Relaxed surfaces of Ga2GeSnTe2 (R3m)

Miller indices refer to the conventional cell with roughly a = 4.2 Å, c = 35.8 Å. A slab's termination, or an adsorbate's site, needn't be the most stable one. Unless it was free, the lattice is the bulk crystal's, which may come from another functional.

A (0001) slab (2 Ga, 1 Ge, 1 Sn and 2 Te atoms), relaxed in r2SCAN+rVV10 with the first 2 atoms held:
6
Lattice="4.1763 0 0 -2.0882 3.6168 0 0 0 22.6651" pbc="T T F"
Sn 2.088 1.206 10.969
Ge 0 2.411 11.906
Te 0 0 7.141
Ga 2.088 1.206 8.351
Ga 0 2.411 14.323
Te 0 0 15.525

A (11-20) slab (12 Ga, 6 Ge, 6 Sn and 12 Te atoms), relaxed in r2SCAN+rVV10:
36
Lattice="7.2336 0 0 2.4112 11.8655 0 0 0 24.7208" pbc="T T F"
Ge 2.11 0.344 6.492
Te 7.235 4.015 7.149
Te 2.488 7.776 7.068
Ga 2.111 2.579 7.53
Sn 6.815 11.46 7.505
Ga 7.559 8.937 7.704
Sn 3.764 11.401 9.049
Ge 6.125 0.539 9.239
Ga 6.083 2.974 9.216
Te 3.629 4.049 9.178
Ga 3.652 8.774 9.196
Te 6.025 7.491 9.31
Ge 2.462 0.504 11.232
Ga 2.46 2.924 11.322
Te 7.283 4.108 11.35
Te 2.441 7.587 11.288
Ga 7.255 8.771 11.366
Sn 7.301 11.399 11.361
Ga 6.076 2.924 13.399
Te 3.666 4.108 13.371
Te 6.058 7.587 13.432
Ga 3.638 8.771 13.355
Sn 3.685 11.399 13.359
Ge 6.079 0.504 13.488
Te 2.408 7.491 15.411
Ge 2.508 0.539 15.481
Ga 2.466 2.974 15.504
Te 7.245 4.049 15.543
Ga 7.269 8.774 15.525
Sn 7.381 11.401 15.671
Ga 3.942 8.937 17.017
Ga 5.728 2.579 17.191
Sn 3.198 11.46 17.216
Te 3.618 4.015 17.571
Te 6.105 7.776 17.652
Ge 5.726 0.344 18.228

A (0 1 -1 14) slab (10 Ga, 5 Ge, 5 Sn and 10 Te atoms), relaxed in r2SCAN+rVV10 with the first 18 atoms held:
30
Lattice="4.1763 0 0 0 20.6317 0 0 0 27.3798" pbc="T T F"
Te 0 12.088 11.3
Ga 0 3.477 11.629
Ga 2.088 13.771 11.598
Sn 0 18.235 11.659
Ge 2.088 19.76 11.732
Te 2.088 5.155 11.92
Te 2.088 9.129 13.38
Ga 2.088 0.518 13.709
Ga 0 10.812 13.678
Sn 2.088 15.276 13.739
Ge 0 16.802 13.812
Te 0 2.196 14
Te 0 6.171 15.46
Ga 2.088 7.854 15.758
Sn 0 12.317 15.819
Ga 0 18.191 15.789
Ge 2.088 13.843 15.892
Te 2.088 19.869 16.08
Te 0 18.148 7.345
Ga 2.088 19.646 8.179
Te 2.088 15 9.203
Ge 0 2.669 9.266
Ga 0 16.634 9.596
Sn 2.088 1.052 9.857
Ge 0 10.392 17.707
Ga 2.088 15.312 17.804
Te 0 16.943 18.182
Sn 2.088 8.834 18.291
Ga 0 12.294 19.162
Te 2.088 13.746 20.025

A (10-11) slab (10 Ga, 5 Ge, 5 Sn and 10 Te atoms), relaxed in r2SCAN+rVV10 with the first 15 atoms held:
30
Lattice="4.1763 0 0 -2.0882 11.9266 0 0 0 32.0068" pbc="T T F"
Te 0 8.026 12.06
Ga 0 3.366 12.534
Ge 0 0.963 12.778
Sn 2.088 0.152 14.072
Ga 0 9.475 14.337
Te 0 4.807 14.811
Te 2.088 8.392 15.658
Ga 2.088 3.732 16.132
Ge 2.088 1.328 16.376
Sn 0 0.518 17.67
Ga 2.088 9.841 17.935
Te 2.088 5.173 18.409
Te 0 8.757 19.257
Ga 0 4.098 19.73
Ge 0 1.694 19.974
Te 0 3.917 7.449
Ga 0 10.182 8.113
Te 2.088 8.469 8.196
Ga 2.088 3.008 8.666
Ge 2.088 0.507 9.021
Sn 2.088 11.785 10.475
Ga 2.088 9.222 10.882
Te 2.088 4.268 11.121
Sn 2.088 0.95 21.301
Ga 0 10.277 21.464
Te 0 5.053 22.273
Ga 2.088 3.512 22.995
Te 2.088 9.581 22.972
Ge 2.088 1.343 23.956
Sn 2.088 11.902 24.924
